Relaxed crystal structures

ScCoH6 (Fm-3m), relaxed in r2SCAN:
{"group": "Fm-3m", "cell": {"a": 6.807}, "sites": [["Co", "4a", 0, 0, 0], ["Sc", "4b", 0.5, 0.5, 0.5], ["H", "24e", 0.2205, 0, 0]]}

HfCoH6 (C2/m), relaxed in r2SCAN:
{"group": "C2/m", "cell": {"a": 7.167, "b": 4.253, "c": 7.316, "beta": 106.4}, "sites": [["Hf", "4i", 0.2045, 0, 0.6985], ["Co", "2a", 0, 0, 0], ["Co", "2d", 0, 0.5, 0.5], ["H", "4i", 0.1989, 0, -0.0342], ["H", "4i", 0.333, 0, 0.3018], ["H", "8j", -0.0606, 0.2742, 0.8609], ["H", "8j", 0.1001, 0.2231, 0.4193]]}

ScCoH6 (F-43m), relaxed in r2SCAN:
{"group": "F-43m", "cell": {"a": 6.223}, "sites": [["Co", "4a", 0, 0, 0], ["Sc", "4c", 0.25, 0.25, 0.25], ["H", "24f", 0.2432, 0, 0]]}

ScCoH6 (R-3m), relaxed in PBEsol:
{"group": "R-3m", "cell": {"a": 5.779, "c": 5.359}, "sites": [["Sc", "3a", 0, 0, 0], ["Co", "3b", 0, 0, 0.5], ["H", "18h", 0.1203, 0.8797, 0.6774]]}

ScCoH6 (F-43m), relaxed in PBEsol:
{"group": "F-43m", "cell": {"a": 6.165}, "sites": [["Co", "4a", 0, 0, 0], ["Sc", "4c", 0.25, 0.25, 0.25], ["H", "24f", 0.2471, 0, 0]]}

TiCoH5 (Imm2), relaxed in r2SCAN:
{"group": "Imm2", "cell": {"a": 4.15, "b": 4.189, "c": 5.713}, "sites": [["Co", "2a", 0, 0, 0], ["Ti", "2b", 0, 0.5, 0.2483], ["H", "2a", 0, 0, 0.2683], ["H", "8e", 0.2556, 0.2599, -0.0081]]}
